Relaxed structures from a DFT study of AlMe3 adsorbed on amorphous InGaZnO4 with 6.9 OH per nm²

They can include metastable forms and reference structures, such as a clean host or a free molecule. Learned potentials proposed many of the starting structures, and made any amorphous part.

A slab (AlC3Ga12H23In12O55Zn12), relaxed in r2SCAN+rVV10 with the first 49 atoms held:
118
Lattice="10.829 0 0 0.3179 10.7511 0 0 0 33" pbc="T T F"
H 6.159 1.301 5.038
H 9.985 6.903 5
O 6.706 1.677 5.732
H 1.831 8.44 5.737
O 10.09 6.826 5.95
H 6.772 5.285 6.134
O 8.868 9.608 6.05
O 2.513 8.651 6.381
H 3.297 10.146 6.561
Zn 3.717 7.121 6.902
Zn 6.086 3.032 7.03
O 6.423 4.947 6.963
O 2.601 5.678 7.016
In 7.698 0.346 7.124
Zn 0.766 6.134 7.088
Ga 9.493 8.29 7.071
O 3.888 10.652 7.162
O 5.386 7.717 7.442
O 4.489 2.702 8.114
O 0.259 7.92 8.051
O 1.716 3.176 8.243
Zn 1.709 9.127 8.236
Ga 4.83 9.322 8.173
O 7.258 2.042 8.269
In 2.622 1.39 8.402
H 9.552 5.044 8.396
O 10.501 5.272 8.447
O 8.415 7.617 8.45
O 6.345 10.305 8.376
In 3.377 4.463 8.578
In 6.727 6.307 8.645
O 9.246 10.389 8.787
O 0.994 0.127 8.881
O 3.435 8.629 9.243
In 5.629 1.426 9.6
O 8.09 4.944 9.619
O 4.987 5.459 9.582
Ga 10.218 0.599 9.681
O 9.913 2.411 9.734
Zn 8.079 2.971 9.749
In 10.23 7.105 9.838
In 7.68 9.351 9.783
In 0.573 3.853 9.89
O 3.678 0.929 10.12
O 2.184 5.177 10.183
Zn 4.381 7.154 10.381
O 6.287 7.765 10.385
O 6.467 2.804 10.964
Zn 2.419 8.977 10.968
O 0.558 8.517 10.87
O 6.567 0.063 10.974
O 1.552 2.372 11.131
O 10.408 5.546 11.207
Zn 5.66 4.555 11.267
Ga 8.687 4.985 11.425
O 9.969 0.339 11.527
O 8.758 8.312 11.47
Ga 2.914 1.194 11.883
O 3.283 7.305 11.9
Ga 7.101 7.539 12.05
Ga 10.28 9.332 12.091
O 8.941 3.332 12.204
O 7.191 5.717 12.204
In 2.287 5.422 12.288
O 3.089 10.098 12.315
In 10.765 2.174 12.453
In 6.509 1.207 12.624
O 4.286 4.644 12.664
O 4.449 1.72 12.908
O 5.994 8.367 13.229
Zn 4.08 8.586 13.172
O 1.62 1.283 13.447
O 0.955 4.046 13.536
Ga 4.843 3.326 13.802
O 1.209 6.581 13.803
O 10.744 9.522 13.857
O 6.67 2.842 14.015
Ga 8.441 3.367 14.003
O 7.75 10.652 14.017
H 5.877 5.888 14.103
Zn 1.849 10.251 14.215
H 1.732 7.261 14.279
O 9.728 2.081 14.423
O 9.086 4.973 14.649
Ga 6.909 9.143 14.647
Zn 9.202 0.284 14.708
O 2.874 8.652 14.731
Ga 0.164 5.329 14.783
O 8.178 7.819 14.929
O 6.099 5.542 14.975
In 1.613 2.546 15.061
O 3.694 3.225 15.288
Zn 10.066 8.36 15.298
Ga 7.783 6.09 15.501
H 3.407 8.778 15.528
H 3.732 4.036 15.809
O 5.649 9.394 15.929
O 1.47 0.671 16.011
O 0.986 4.222 16.148
O 10.553 6.694 16.123
H 5.579 10.316 16.19
O 9.98 10.066 16.338
H 0.672 0.454 16.512
H 0.679 4.278 17.059
H 9.383 10.059 17.09
H 6.979 4.774 17.314
C 7.656 5.626 17.448
Al 9.961 6.514 17.752
H 7.11 6.388 18.002
H 8.413 5.185 18.113
H 8.446 8.571 18.148
H 10.554 4.075 18.667
C 9.284 8.1 18.673
H 10.059 8.855 18.833
C 10.783 5.124 18.89
H 1.044 5.218 18.946
H 8.908 7.818 19.662
H 10.418 5.28 19.91

A slab (AlC3Ga12H23In12O55Zn12), relaxed in r2SCAN+rVV10 with the first 49 atoms held:
118
Lattice="10.829 0 0 0.3179 10.7511 0 0 0 33" pbc="T T F"
H 6.159 1.301 5.038
H 9.985 6.903 5
O 6.706 1.677 5.732
H 1.831 8.44 5.737
O 10.09 6.826 5.95
H 6.772 5.285 6.134
O 8.868 9.608 6.05
O 2.513 8.651 6.381
H 3.297 10.146 6.561
Zn 3.717 7.121 6.902
Zn 6.086 3.032 7.03
O 6.423 4.947 6.963
O 2.601 5.678 7.016
In 7.698 0.346 7.124
Zn 0.766 6.134 7.088
Ga 9.493 8.29 7.071
O 3.888 10.652 7.162
O 5.386 7.717 7.442
O 4.489 2.702 8.114
O 0.259 7.92 8.051
O 1.716 3.176 8.243
Zn 1.709 9.127 8.236
Ga 4.83 9.322 8.173
O 7.258 2.042 8.269
In 2.622 1.39 8.402
H 9.552 5.044 8.396
O 10.501 5.272 8.447
O 8.415 7.617 8.45
O 6.345 10.305 8.376
In 3.377 4.463 8.578
In 6.727 6.307 8.645
O 9.246 10.389 8.787
O 0.994 0.127 8.881
O 3.435 8.629 9.243
In 5.629 1.426 9.6
O 8.09 4.944 9.619
O 4.987 5.459 9.582
Ga 10.218 0.599 9.681
O 9.913 2.411 9.734
Zn 8.079 2.971 9.749
In 10.23 7.105 9.838
In 7.68 9.351 9.783
In 0.573 3.853 9.89
O 3.678 0.929 10.12
O 2.184 5.177 10.183
Zn 4.381 7.154 10.381
O 6.287 7.765 10.385
O 6.467 2.804 10.964
Zn 2.419 8.977 10.968
O 0.566 8.505 10.88
O 6.591 0.077 10.975
O 1.535 2.355 11.113
O 10.397 5.539 11.213
Zn 5.67 4.572 11.293
Ga 8.676 4.978 11.435
O 8.769 8.324 11.431
O 9.959 0.35 11.521
Ga 2.889 1.193 11.861
O 3.296 7.315 11.902
Ga 7.126 7.546 12.085
Ga 10.277 9.344 12.072
O 8.905 3.3 12.197
O 7.181 5.717 12.217
In 2.305 5.421 12.28
O 3.04 10.108 12.329
In 10.757 2.183 12.453
In 6.53 1.262 12.597
O 4.254 4.594 12.654
O 4.449 1.647 12.858
Zn 4.09 8.608 13.146
O 5.995 8.49 13.184
O 1.634 1.348 13.459
O 0.965 4.054 13.523
Ga 4.708 3.23 13.767
O 10.809 9.641 13.813
O 1.349 6.566 13.851
O 6.585 2.94 14.018
Ga 8.387 3.343 13.997
O 7.399 0.05 14.098
Zn 1.897 10.303 14.18
H 1.887 7.256 14.297
O 9.717 2.102 14.436
O 8.387 7.909 14.362
O 9.102 4.925 14.543
Ga 7.043 9.169 14.541
Zn 9.216 0.309 14.748
O 2.901 8.679 14.728
Ga 0.228 5.32 14.762
In 1.506 2.551 15.121
O 3.588 3.142 15.248
Zn 10.343 8.42 15.205
Ga 8.534 6.418 15.43
H 3.341 8.732 15.583
O 10.321 6.69 15.915
O 1.417 0.643 16.002
H 3.993 3.406 16.095
O 6.158 8.877 16.118
O 0.841 4.208 16.218
O 9.958 10.008 16.335
H 0.663 0.393 16.552
H 5.818 3.49 16.638
O 7.138 6.386 16.609
H 6.672 7.259 16.605
H 6.12 9.619 16.726
H 0.187 4.139 16.929
H 8.915 3.697 17.054
H 9.353 9.931 17.077
H 4.651 4.706 17.265
C 5.491 4.048 17.525
C 8.789 4.299 17.964
H 9.598 5.039 18.015
Al 7.011 5.206 18.082
H 5.145 3.33 18.272
H 8.928 3.617 18.81
H 5.82 7.005 19.513
C 6.715 6.383 19.631
H 7.556 7.063 19.805
H 6.574 5.821 20.56

A slab (AlC3Ga12H23In12O55Zn12), relaxed in r2SCAN+rVV10 with the first 49 atoms held:
118
Lattice="10.829 0 0 0.3179 10.7511 0 0 0 33" pbc="T T F"
H 6.159 1.301 5.038
H 9.985 6.903 5
O 6.706 1.677 5.732
H 1.831 8.44 5.737
O 10.09 6.826 5.95
H 6.772 5.285 6.134
O 8.868 9.608 6.05
O 2.513 8.651 6.381
H 3.297 10.146 6.561
Zn 3.717 7.121 6.902
Zn 6.086 3.032 7.03
O 6.423 4.947 6.963
O 2.601 5.678 7.016
In 7.698 0.346 7.124
Zn 0.766 6.134 7.088
Ga 9.493 8.29 7.071
O 3.888 10.652 7.162
O 5.386 7.717 7.442
O 4.489 2.702 8.114
O 0.259 7.92 8.051
O 1.716 3.176 8.243
Zn 1.709 9.127 8.236
Ga 4.83 9.322 8.173
O 7.258 2.042 8.269
In 2.622 1.39 8.402
H 9.552 5.044 8.396
O 10.501 5.272 8.447
O 8.415 7.617 8.45
O 6.345 10.305 8.376
In 3.377 4.463 8.578
In 6.727 6.307 8.645
O 9.246 10.389 8.787
O 0.994 0.127 8.881
O 3.435 8.629 9.243
In 5.629 1.426 9.6
O 8.09 4.944 9.619
O 4.987 5.459 9.582
Ga 10.218 0.599 9.681
O 9.913 2.411 9.734
Zn 8.079 2.971 9.749
In 10.23 7.105 9.838
In 7.68 9.351 9.783
In 0.573 3.853 9.89
O 3.678 0.929 10.12
O 2.184 5.177 10.183
Zn 4.381 7.154 10.381
O 6.287 7.765 10.385
O 6.467 2.804 10.964
Zn 2.419 8.977 10.968
O 0.56 8.517 10.872
O 6.569 0.07 10.959
O 1.552 2.374 11.136
O 10.399 5.541 11.206
Zn 5.656 4.556 11.263
Ga 8.677 4.982 11.429
O 8.764 8.318 11.448
O 9.975 0.346 11.528
Ga 2.916 1.195 11.881
O 3.284 7.302 11.901
Ga 7.116 7.552 12.075
Ga 10.274 9.338 12.085
O 8.938 3.342 12.24
O 7.177 5.721 12.201
In 2.294 5.416 12.283
O 3.072 10.098 12.323
In 10.762 2.178 12.458
In 6.525 1.225 12.601
O 4.285 4.626 12.664
O 4.453 1.706 12.905
O 5.986 8.454 13.194
Zn 4.082 8.585 13.162
O 1.626 1.288 13.452
O 0.955 4.04 13.535
Ga 4.837 3.306 13.807
O 1.202 6.567 13.782
O 10.768 9.533 13.849
O 7.817 10.678 13.937
O 6.666 2.832 14.021
Ga 8.437 3.357 14.043
H 5.977 5.717 14.009
Zn 1.845 10.243 14.184
H 1.72 7.253 14.253
O 9.749 2.084 14.45
O 8.252 7.741 14.529
Ga 7.027 9.151 14.563
Zn 9.24 0.286 14.726
O 9.085 4.935 14.749
O 2.871 8.643 14.72
Ga 0.167 5.306 14.78
O 6.124 5.511 14.941
In 1.606 2.542 15.063
Zn 10.055 8.297 15.197
O 3.687 3.209 15.29
Ga 7.779 6.159 15.439
H 3.312 8.703 15.574
H 3.75 4.003 15.835
O 1.444 0.653 15.995
O 10.621 6.699 16.093
O 6.12 9.312 16.122
O 0.995 4.203 16.181
O 9.706 9.92 16.318
H 5.887 10.229 16.294
H 0.756 0.466 16.643
H 8.928 9.891 16.885
H 0.466 4.102 16.982
C 7.619 6.498 17.386
H 6.651 7.006 17.424
Al 10.234 6.482 17.771
H 8.265 7.248 17.876
H 9.576 3.93 17.966
H 7.554 5.608 18.009
H 10.567 8.946 18.472
C 10.073 4.693 18.575
H 0.19 4.278 18.942
C 10.605 7.973 18.967
H 0.787 7.861 19.375
H 9.453 4.811 19.471
H 9.928 8 19.826

A slab (AlC3Ga12H23In12O55Zn12), relaxed in r2SCAN+rVV10 with the first 49 atoms held:
118
Lattice="10.829 0 0 0.3179 10.7511 0 0 0 33" pbc="T T F"
H 6.159 1.301 5.038
H 9.985 6.903 5
O 6.706 1.677 5.732
H 1.831 8.44 5.737
O 10.09 6.826 5.95
H 6.772 5.285 6.134
O 8.868 9.608 6.05
O 2.513 8.651 6.381
H 3.297 10.146 6.561
Zn 3.717 7.121 6.902
Zn 6.086 3.032 7.03
O 6.423 4.947 6.963
O 2.601 5.678 7.016
In 7.698 0.346 7.124
Zn 0.766 6.134 7.088
Ga 9.493 8.29 7.071
O 3.888 10.652 7.162
O 5.386 7.717 7.442
O 4.489 2.702 8.114
O 0.259 7.92 8.051
O 1.716 3.176 8.243
Zn 1.709 9.127 8.236
Ga 4.83 9.322 8.173
O 7.258 2.042 8.269
In 2.622 1.39 8.402
H 9.552 5.044 8.396
O 10.501 5.272 8.447
O 8.415 7.617 8.45
O 6.345 10.305 8.376
In 3.377 4.463 8.578
In 6.727 6.307 8.645
O 9.246 10.389 8.787
O 0.994 0.127 8.881
O 3.435 8.629 9.243
In 5.629 1.426 9.6
O 8.09 4.944 9.619
O 4.987 5.459 9.582
Ga 10.218 0.599 9.681
O 9.913 2.411 9.734
Zn 8.079 2.971 9.749
In 10.23 7.105 9.838
In 7.68 9.351 9.783
In 0.573 3.853 9.89
O 3.678 0.929 10.12
O 2.184 5.177 10.183
Zn 4.381 7.154 10.381
O 6.287 7.765 10.385
O 6.467 2.804 10.964
Zn 2.419 8.977 10.968
O 0.562 8.515 10.805
O 6.577 0.098 10.991
O 10.397 5.443 11.188
O 1.505 2.233 11.286
Zn 5.728 4.597 11.252
O 8.758 8.279 11.444
O 9.909 0.294 11.49
Ga 8.719 4.919 11.69
Ga 2.968 1.173 11.778
O 3.31 7.412 11.902
Ga 7.075 7.573 12.069
Ga 10.279 9.294 12.082
O 7.142 5.74 12.219
In 2.329 5.473 12.258
In 10.574 2.162 12.382
O 2.821 10.238 12.393
O 8.727 3.146 12.478
O 4.226 4.628 12.498
In 6.687 1.402 12.578
O 4.364 1.668 12.885
O 6.019 8.611 13.148
Zn 4.085 8.68 13.214
O 1.013 3.97 13.392
Ga 4.613 3.322 13.679
O 10.985 9.151 13.71
O 6.407 3.055 13.903
O 9.228 5.209 13.893
O 7.676 0.198 13.978
O 1.622 6.354 14.034
Zn 1.71 10.249 14.145
O 0.124 1.26 14.19
Ga 8.045 3.741 14.348
H 1.958 7.215 14.383
Ga 6.981 9.489 14.495
Ga 0.214 5.304 14.656
O 2.89 8.637 14.725
O 8.217 8.165 14.777
In 1.595 2.591 14.953
Zn 9.216 0.836 15.07
O 3.54 3.512 15.194
Ga 8.523 6.441 15.163
H 3.393 0.613 15.297
Zn 10.222 8.518 15.332
O 2.435 0.733 15.359
H 3.38 8.804 15.539
O 7.215 5.212 15.565
O 5.614 9.909 15.618
O 8.735 2.661 15.684
O 10.241 6.644 15.809
H 4.029 3.182 15.97
O 0.441 3.966 16.052
H 5.698 1.925 16.167
H 10.389 3.563 16.205
O 10.186 10.19 16.244
H 5.876 10.495 16.335
H 7.219 4.952 16.504
H 5.486 3.504 16.971
C 5.919 2.501 17.073
H 9.941 10.268 17.17
Al 7.905 2.67 17.35
H 9.227 4.968 17.815
H 5.425 2.022 17.925
H 8.15 0.18 18.192
C 8.361 4.429 18.215
H 7.556 5.169 18.337
C 8.591 1.155 18.435
H 9.682 1.05 18.469
H 8.633 4.173 19.246
H 8.285 1.354 19.469

A slab (AlC3Ga12H23In12O55Zn12), relaxed in r2SCAN+rVV10 with the first 49 atoms held:
118
Lattice="10.829 0 0 0.3179 10.7511 0 0 0 33" pbc="T T F"
H 6.159 1.301 5.038
H 9.985 6.903 5
O 6.706 1.677 5.732
H 1.831 8.44 5.737
O 10.09 6.826 5.95
H 6.772 5.285 6.134
O 8.868 9.608 6.05
O 2.513 8.651 6.381
H 3.297 10.146 6.561
Zn 3.717 7.121 6.902
Zn 6.086 3.032 7.03
O 6.423 4.947 6.963
O 2.601 5.678 7.016
In 7.698 0.346 7.124
Zn 0.766 6.134 7.088
Ga 9.493 8.29 7.071
O 3.888 10.652 7.162
O 5.386 7.717 7.442
O 4.489 2.702 8.114
O 0.259 7.92 8.051
O 1.716 3.176 8.243
Zn 1.709 9.127 8.236
Ga 4.83 9.322 8.173
O 7.258 2.042 8.269
In 2.622 1.39 8.402
H 9.552 5.044 8.396
O 10.501 5.272 8.447
O 8.415 7.617 8.45
O 6.345 10.305 8.376
In 3.377 4.463 8.578
In 6.727 6.307 8.645
O 9.246 10.389 8.787
O 0.994 0.127 8.881
O 3.435 8.629 9.243
In 5.629 1.426 9.6
O 8.09 4.944 9.619
O 4.987 5.459 9.582
Ga 10.218 0.599 9.681
O 9.913 2.411 9.734
Zn 8.079 2.971 9.749
In 10.23 7.105 9.838
In 7.68 9.351 9.783
In 0.573 3.853 9.89
O 3.678 0.929 10.12
O 2.184 5.177 10.183
Zn 4.381 7.154 10.381
O 6.287 7.765 10.385
O 6.467 2.804 10.964
Zn 2.419 8.977 10.968
O 0.575 8.514 10.861
O 6.567 0.082 10.96
O 1.542 2.348 11.194
O 10.396 5.519 11.203
Zn 5.689 4.603 11.273
Ga 8.664 4.988 11.44
O 8.789 8.322 11.379
O 9.965 0.347 11.518
Ga 2.905 1.209 11.833
O 3.272 7.327 11.89
Ga 10.266 9.331 12.054
O 8.883 3.276 12.163
O 7.161 5.738 12.199
Ga 7.161 7.6 12.193
In 2.257 5.455 12.254
O 3.032 10.145 12.313
In 10.724 2.16 12.483
In 6.519 1.26 12.585
O 4.223 4.615 12.604
O 4.402 1.653 12.938
Zn 4.061 8.555 13.184
O 5.931 8.621 13.172
O 0.967 4.088 13.493
O 1.098 6.66 13.646
O 1.467 1.312 13.655
Ga 4.73 3.308 13.738
O 10.82 9.634 13.786
O 7.485 0.028 13.957
O 6.563 2.945 14.022
Ga 8.36 3.352 13.962
Zn 2.005 10.207 14.044
H 1.703 7.285 14.136
O 8.221 7.867 14.075
O 9.085 4.971 14.367
O 9.683 2.159 14.481
H 3.874 0.675 14.609
Ga 10.935 5.416 14.638
O 2.683 8.411 14.627
Ga 6.988 9.229 14.591
Zn 9.242 0.322 14.669
In 1.525 2.75 15.097
O 3.462 0.051 15.228
Ga 8.358 6.442 15.227
Zn 10.369 8.456 15.198
O 3.63 3.326 15.251
H 3.049 8.479 15.516
O 10.115 6.753 15.849
H 4.056 3.052 16.075
O 0.876 4.475 16.113
O 6.895 6.101 16.203
O 10.174 10.124 16.286
C 6.503 9.28 16.475
H 0.667 0.828 16.72
O 1.471 1.374 16.738
H 5.638 8.649 16.668
H 6.287 10.303 16.78
Al 3.042 0.4 16.927
H 7.049 5.479 16.918
H 0.446 4.561 16.966
H 7.324 8.889 17.082
H 9.612 10.093 17.066
H 5.227 1.85 17.182
H 1.882 9.051 17.384
C 4.338 1.632 17.788
H 3.558 8.677 17.789
C 2.806 9.473 17.8
H 3.902 2.59 18.101
H 4.727 1.184 18.709
H 2.59 9.657 18.859

The free adsorbate (AlC3H9), relaxed in r2SCAN+rVV10:
13
AlC3H9
Al 0.015 0.019 -0.044
C -0.289 1.441 1.26
H 0.591 2.063 1.439
H -0.569 1.01 2.228
H -1.114 2.099 0.976
C -1.528 -0.846 -0.872
H -1.27 -1.515 -1.695
H -2.252 -0.117 -1.249
H -2.071 -1.445 -0.132
C 1.834 -0.577 -0.434
H 1.922 -1.117 -1.379
H 2.552 0.247 -0.447
H 2.179 -1.263 0.349
